Relaxed structures: ScTe3

In ScTe3, every Sc atom was replaced by Al or In. Each began in the structure of ScTe3, and the atoms and the lattice relaxed within its symmetry.

ScTe3 (Cmcm), relaxed in rev-vdW-DF2 (VASP):
{"group": "Cmcm", "cell": {"a": 4.259, "b": 24.688, "c": 4.264}, "sites": [["Sc", "4c", 0, 0.1708, 0.75], ["Te", "4c", 0, 0.0749, 0.25], ["Te", "4c", 0, 0.2924, 0.75], ["Te", "4c", 0, 0.425, 0.25]]}

AlTe3 (Cmcm), unstable to distortion according to a learned potential, relaxed in r2SCAN+D3(BJ) (VASP):
{"group": "Cmcm", "cell": {"a": 4.106, "b": 29.656, "c": 4.036}, "sites": [["Al", "4c", 0, 0.2101, 0.25], ["Te", "4c", 0, 0.0823, 0.75], ["Te", "4c", 0, 0.3035, 0.25], ["Te", "4c", 0, 0.4444, 0.75]]}

InTe3 (Cmcm), unstable to distortion according to a learned potential, relaxed in rev-vdW-DF2 (VASP):
{"group": "Cmcm", "cell": {"a": 4.25, "b": 28.204, "c": 4.192}, "sites": [["In", "4c", 0, 0.1819, 0.25], ["Te", "4c", 0, 0.0789, 0.75], ["Te", "4c", 0, 0.2975, 0.25], ["Te", "4c", 0, 0.4469, 0.75]]}

AlTe3 (Cmcm), held on the lattice of ScTe3, relaxed in rev-vdW-DF2 (VASP):
{"group": "Cmcm", "cell": {"a": 4.259, "b": 24.692, "c": 4.264}, "sites": [["Al", "4c", 0, 0.187, 0.75], ["Te", "4c", 0, 0.0821, 0.25], ["Te", "4c", 0, 0.2993, 0.75], ["Te", "4c", 0, 0.4478, 0.25]]}
